Relaxed surfaces of TlCd5O7F5H6 (Pm)

Miller indices refer to the conventional cell with roughly a = 7.3 Å, b = 3.5 Å, c = 11.0 Å, beta = 101.5°. A slab's termination, or an adsorbate's site, needn't be the most stable one. Unless it was free, the lattice is the bulk crystal's, which may come from another functional.

A (11-2) slab (20 Cd, 20 F, 24 H, 28 O and 4 Tl atoms), relaxed in r2SCAN+rVV10 with the first 48 atoms held:
96
Lattice="8.1562 0 0 3.2218 11.8921 0 0 0 24.2244" pbc="T T F"
O 2.833 5.999 10.021
F 9.676 8.914 10.009
F 2.099 0.885 10.064
O 7.26 1.858 10.144
O 5.899 4.785 10.1
O 6.728 9.99 10.062
H 2.879 5.142 10.479
H 6.795 9.129 10.533
H 7.339 1 10.62
Cd 1.031 2.923 10.625
Tl 5.301 2.937 10.719
Cd 4.9 6.722 10.749
Cd 9.031 6.807 10.734
Cd 8.677 10.864 10.651
H 3.625 0.967 10.83
Cd 4.722 10.691 10.803
H 7.351 4.814 10.853
H 3.096 8.705 10.948
O 4.502 0.99 11.282
O 8.234 4.794 11.331
F 6.972 7.705 11.347
F 3.071 3.58 11.371
O 3.958 8.716 11.399
F 10.722 11.506 11.407
O 9.504 7.42 12.83
F 8.191 10.335 12.817
F 8.77 2.306 12.873
O 4.414 6.207 12.909
O 5.243 11.411 12.871
O 5.774 3.279 12.953
H 9.55 6.564 13.288
H 5.309 10.55 13.342
H 5.853 2.421 13.429
Cd 7.702 4.344 13.434
Cd 3.97 0.393 13.459
Tl 3.816 4.358 13.528
Cd 7.545 8.228 13.542
Cd 8.171 0.22 13.612
H 2.14 2.388 13.638
Cd 3.414 8.143 13.557
H 5.865 6.236 13.662
H 9.767 10.126 13.757
O 3.016 2.411 14.09
O 6.749 6.216 14.139
F 6.015 1.036 14.216
F 1.586 5.001 14.18
F 5.487 9.126 14.156
O 10.629 10.137 14.207
O 4.315 4.745 7.064
O 0.636 0.533 7.196
H 4.341 3.791 7.209
O 8.246 8.724 7.174
O 7.379 3.43 7.369
F 3.004 7.525 7.391
H 8.305 7.781 7.406
F 6.789 11.446 7.482
H 3.917 11.549 7.62
Cd 2.503 1.438 7.887
Tl 6.905 1.533 7.855
Cd 2.448 5.416 7.918
Cd 10.181 9.389 7.868
H 8.858 3.423 8.019
Cd 6.304 5.232 7.955
Cd 6.318 9.298 7.986
H 8.373 11.48 7.996
H 4.614 7.331 8.094
O 9.286 11.481 8.389
F 4.533 2.165 8.545
O 1.61 3.377 8.469
F 8.462 6.207 8.474
O 5.499 7.307 8.514
F 4.073 10.095 8.569
O 8 8.87 15.734
F 6.617 11.721 15.686
O 0.498 0.969 15.784
F 7.171 3.677 15.843
O 4.267 4.751 15.806
O 2.837 7.643 15.852
H 0.6 0.077 16.206
Cd 2.44 1.893 16.208
H 4.362 3.872 16.242
Cd 6.163 5.868 16.232
H 8.049 7.999 16.177
Tl 2.185 5.796 16.329
Cd 5.97 9.581 16.31
Cd 10.101 9.644 16.316
Cd 6.554 1.582 16.36
H 8.805 3.855 16.682
F 4.494 2.335 16.829
H 4.414 7.665 16.81
F 4.036 10.474 16.792
H 8.325 11.476 16.846
O 1.597 3.87 16.931
F 8.203 6.379 16.895
O 5.345 7.657 17.115
O 9.261 11.507 17.092

A (20-1) slab (15 Cd, 15 F, 18 H, 21 O and 3 Tl atoms), relaxed in r2SCAN+rVV10 with the first 26 atoms held:
72
Lattice="3.4807 0 0 0 21.4379 0 0 0 25.0254" pbc="T T F"
H 1.74 4.199 10.522
H 0 0.912 10.94
F 1.74 5.793 10.948
H 0 8.182 10.883
F 1.74 13.116 10.926
F 1.74 20.255 10.851
H 0 15.418 11.017
O 0 0.957 11.925
O 0 8.275 11.883
O 0 15.475 11.988
Cd 1.74 9.58 12.304
Cd 1.74 2.424 12.371
Cd 1.74 16.915 12.416
Cd 0 6.106 12.462
Cd 0 13.345 12.537
Tl 0 20.298 12.519
F 0 3.82 12.856
F 0 11.078 12.881
O 0 18.295 12.901
O 1.74 6.311 13.85
O 1.74 20.804 13.949
H 1.74 7.265 14.037
O 1.74 13.435 13.961
H 1.74 0.325 14.174
H 1.74 14.396 14.173
F 1.74 9.014 14.502
H 0 19.562 7.011
H 0 12.288 7.239
H 0 5.225 7.271
F 1.74 10.189 7.36
F 1.74 16.096 7.694
F 1.74 1.894 7.754
O 0 19.637 7.972
O 0 5.234 8.236
O 0 12.459 8.19
Cd 1.74 20.965 8.654
Cd 0 2.945 8.848
Tl 0 10.147 8.807
Cd 1.74 13.881 8.753
Cd 0 17.229 8.758
Cd 1.74 6.707 8.884
O 0 8.054 9.139
F 0 0.67 9.398
F 0 15.006 9.428
O 1.74 17.64 10.061
O 1.74 10.614 10.237
O 1.74 3.251 10.266
H 1.74 18.573 10.337
H 1.74 11.577 10.479
H 0 11.051 14.485
F 1.74 1.913 14.562
F 1.74 16.006 14.58
H 0 18.333 14.646
H 0 4.236 14.823
O 0 11.129 15.464
O 0 18.424 15.634
O 0 4.337 15.79
Cd 1.74 12.475 16.022
Cd 1.74 19.776 15.959
Cd 1.74 5.795 16.071
Cd 0 16.201 16.21
Cd 0 2.072 16.301
Tl 0 9.134 16.28
F 0 21.173 16.365
O 0 7.132 16.608
F 0 13.718 16.667
O 1.74 10.177 17.431
O 1.74 16.281 17.487
O 1.74 2.039 17.574
H 1.74 15.569 18.133
H 1.74 2.693 18.276
H 1.74 9.974 18.373

A (100) slab (10 Cd, 10 F, 12 H, 14 O and 2 Tl atoms), relaxed in r2SCAN+rVV10 with the first 24 atoms held:
48
Lattice="3.4807 0 0 0 10.8309 0 0 0 29.7725" pbc="T T F"
Cd 0 4.24 11.739
H 0 9.652 11.922
Cd 1.74 0.616 12.789
F 0 2.221 12.827
F 1.74 7.424 12.789
O 0 10.077 12.832
H 1.74 5.781 12.925
O 1.74 4.804 13.049
Cd 0 8.23 14.109
H 0 2.827 14.426
F 1.74 0.824 15.049
H 1.74 9.852 15.201
O 0 3.201 15.339
Cd 1.74 4.733 15.264
F 0 6.21 15.251
O 1.74 8.89 15.346
Tl 0 1.427 16.604
H 0 7.158 16.836
F 1.74 4.959 17.526
Cd 1.74 9.039 17.648
O 0 10.501 17.639
H 1.74 3.364 17.67
O 0 7.539 17.731
O 1.74 2.386 17.78
H 0 1.337 7.142
F 1.74 10.314 7.882
O 0 1.815 7.983
F 0 4.59 7.971
Cd 1.74 3.268 8.171
Tl 0 10.687 9.297
H 0 5.641 9.476
H 1.74 1.787 10.44
F 1.74 3.42 10.378
O 0 6.033 10.369
O 0 8.9 10.368
O 1.74 0.808 10.502
Cd 1.74 7.547 10.508
Cd 0 5.74 19.097
H 0 0.344 19.246
Cd 1.74 2.157 20.006
F 0 3.586 20.002
F 1.74 9.032 19.969
O 0 0.768 20.149
O 1.74 6.257 20.28
H 1.74 7.228 20.266
Cd 0 9.7 21.344
O 1.74 9.868 22.615
H 1.74 9.429 23.468

A (10-1) slab (10 Cd, 10 F, 12 H, 14 O and 2 Tl atoms), relaxed in r2SCAN+rVV10 with the first 22 atoms held:
48
Lattice="3.4807 0 0 0 11.8189 0 0 0 29.0246" pbc="T T F"
F 1.74 8.917 11.576
Cd 1.74 5.258 12.032
H 0 10.882 12.307
O 1.74 1.47 12.427
H 1.74 2.319 12.925
O 0 6.421 12.92
Tl 0 8.443 13.175
O 0 10.621 13.258
F 1.74 3.703 13.822
Cd 1.74 0.06 14.136
H 0 5.996 14.499
O 1.74 8.483 14.692
F 0 1.237 15.028
H 1.74 9.325 15.202
Cd 0 3.533 15.36
O 0 5.775 15.478
F 1.74 10.675 16.064
Cd 1.74 6.886 16.282
O 1.74 3.299 16.743
H 0 1.018 16.862
H 1.74 4.149 17.216
F 0 8.133 17.294
F 1.74 7.23 7.43
H 0 9.602 7.742
Cd 0 7.178 8.749
O 0 9.528 8.704
F 1.74 1.033 9.585
Cd 1.74 10.534 9.687
O 1.74 6.636 10.12
H 0 4.314 10.185
H 1.74 7.435 10.684
F 0 11.232 10.862
Cd 0 1.724 10.979
O 0 3.972 11.087
O 0 0.782 17.814
Cd 0 10.381 17.751
F 1.74 5.554 18.134
Cd 1.74 2.09 18.618
H 0 7.491 18.747
O 1.74 9.96 19.14
O 0 3.087 19.609
O 0 7.222 19.691
Tl 0 5.101 19.846
H 1.74 10.675 19.789
Cd 1.74 8.186 20.815
O 1.74 5.709 21.28
F 0 8.982 21.832
H 1.74 5.248 22.126

A (010) slab (30 Cd, 30 F, 36 H, 42 O and 6 Tl atoms), relaxed in r2SCAN+rVV10 with the first 72 atoms held:
144
Lattice="11.8189 0 0 5.322 13.2447 0 0 0 24.8421" pbc="T T F"
O 2.15 0.175 10.681
H 9.507 0.787 10.681
O 4.55 1.914 10.681
Cd 6.746 2.05 10.681
F 9.008 2.423 10.681
H 4.304 2.855 10.681
O 11.366 4.239 10.681
Cd 1.789 4.357 10.681
F 4.085 4.689 10.681
H 11.145 5.218 10.681
O 6.52 6.459 10.681
Tl 8.698 6.542 10.681
O 10.72 6.797 10.681
H 6.258 7.41 10.681
O 13.12 8.536 10.681
Cd 3.497 8.672 10.681
F 5.76 9.045 10.681
H 12.875 9.478 10.681
O 8.117 10.861 10.681
Cd 10.359 10.98 10.681
F 12.655 11.311 10.681
H 7.897 11.841 10.681
O 15.091 13.081 10.681
Tl 5.449 13.165 10.681
H 6.251 0.17 12.421
O 7.1 0.668 12.421
Cd 3.313 1.062 12.421
F 11.472 1.519 12.421
H 1.173 2.501 12.421
O 2.023 2.975 12.421
Cd 10.255 3.435 12.421
F 6.466 3.653 12.421
H 7.816 4.515 12.421
O 8.658 5.025 12.421
Cd 5.262 5.581 12.421
F 13.438 5.895 12.421
H 3.003 6.792 12.421
O 3.852 7.29 12.421
Cd 11.883 7.685 12.421
F 8.224 8.142 12.421
H 9.743 9.124 12.421
O 10.593 9.597 12.421
Cd 7.007 10.057 12.421
F 15.037 10.276 12.421
H 4.567 11.137 12.421
O 5.409 11.648 12.421
Cd 13.833 12.204 12.421
F 10.189 12.517 12.421
O 2.15 0.175 14.161
H 9.507 0.787 14.161
O 4.55 1.914 14.161
Cd 6.746 2.05 14.161
F 9.008 2.423 14.161
H 4.304 2.855 14.161
O 11.366 4.239 14.161
Cd 1.789 4.357 14.161
F 4.085 4.689 14.161
H 11.145 5.218 14.161
O 6.52 6.459 14.161
Tl 8.698 6.542 14.161
O 10.72 6.797 14.161
H 6.258 7.41 14.161
O 13.12 8.536 14.161
Cd 3.497 8.672 14.161
F 5.76 9.045 14.161
H 12.875 9.478 14.161
O 8.117 10.861 14.161
Cd 10.359 10.98 14.161
F 12.655 11.311 14.161
H 7.897 11.841 14.161
O 15.091 13.081 14.161
Tl 5.449 13.165 14.161
H 4.291 1.179 6.307
O 2.008 0.358 7.132
O 4.844 0.915 7.051
H 7.858 11.916 7.08
H 9.501 0.838 7.171
O 8.245 11.015 7.192
O 15.17 13.161 7.182
Tl 0.07 0.107 7.279
F 8.767 2.393 7.339
F 12.366 11.651 7.258
Cd 6.674 1.909 7.389
Cd 10.287 11.457 7.413
H 1.979 3.478 8.162
F 6.284 3.824 8.577
H 7.941 4.748 8.65
H 2.977 6.843 8.779
H 9.743 9.126 8.793
O 10.621 9.565 8.772
Cd 13.866 12.137 8.844
Cd 3.201 1.164 8.905
O 2.577 3.291 8.892
O 8.805 5.111 8.893
F 13.143 6.081 8.907
O 3.861 7.238 8.916
Cd 7.119 10.121 8.892
O 5.474 11.628 8.861
F 11.443 1.696 8.954
Cd 10.115 3.431 9.01
Cd 5.142 5.603 9.024
H 4.628 11.116 8.959
O 7.146 0.614 9.083
Cd 11.831 7.759 9.089
F 8.239 8.258 9.093
H 6.304 0.114 9.172
F 15.082 10.388 9.215
F 10.146 12.676 9.309
F 13.394 6.053 15.533
F 6.511 3.766 15.627
F 11.487 1.636 15.749
H 3.055 6.736 15.671
Cd 3.261 1.137 15.753
O 3.898 7.237 15.759
Cd 6.867 10.053 15.832
Cd 13.713 12.226 15.818
O 7.11 0.615 15.926
H 7.877 4.493 15.883
Cd 11.771 7.786 15.937
F 8.195 8.318 15.888
O 5.557 11.734 15.949
F 9.895 12.703 15.935
H 1.173 2.504 16.049
Cd 10.368 3.498 15.95
O 8.722 5.006 15.981
Cd 5.296 5.514 15.998
O 11.147 9.914 15.95
H 6.225 0.221 16.063
O 2.051 2.943 16.07
H 4.693 11.37 16.192
F 14.854 10.447 16.265
H 10.549 10.1 16.68
Cd 13.535 4.834 17.429
Cd 15.244 8.531 17.453
F 5.518 9.015 17.503
F 3.796 5.029 17.584
Tl 8.64 6.73 17.563
O 11.493 4.392 17.65
O 6.6 6.539 17.66
O 10.578 6.981 17.71
H 6.253 7.461 17.671
H 11.106 5.294 17.762
O 13.414 7.537 17.791
H 12.862 7.801 18.535
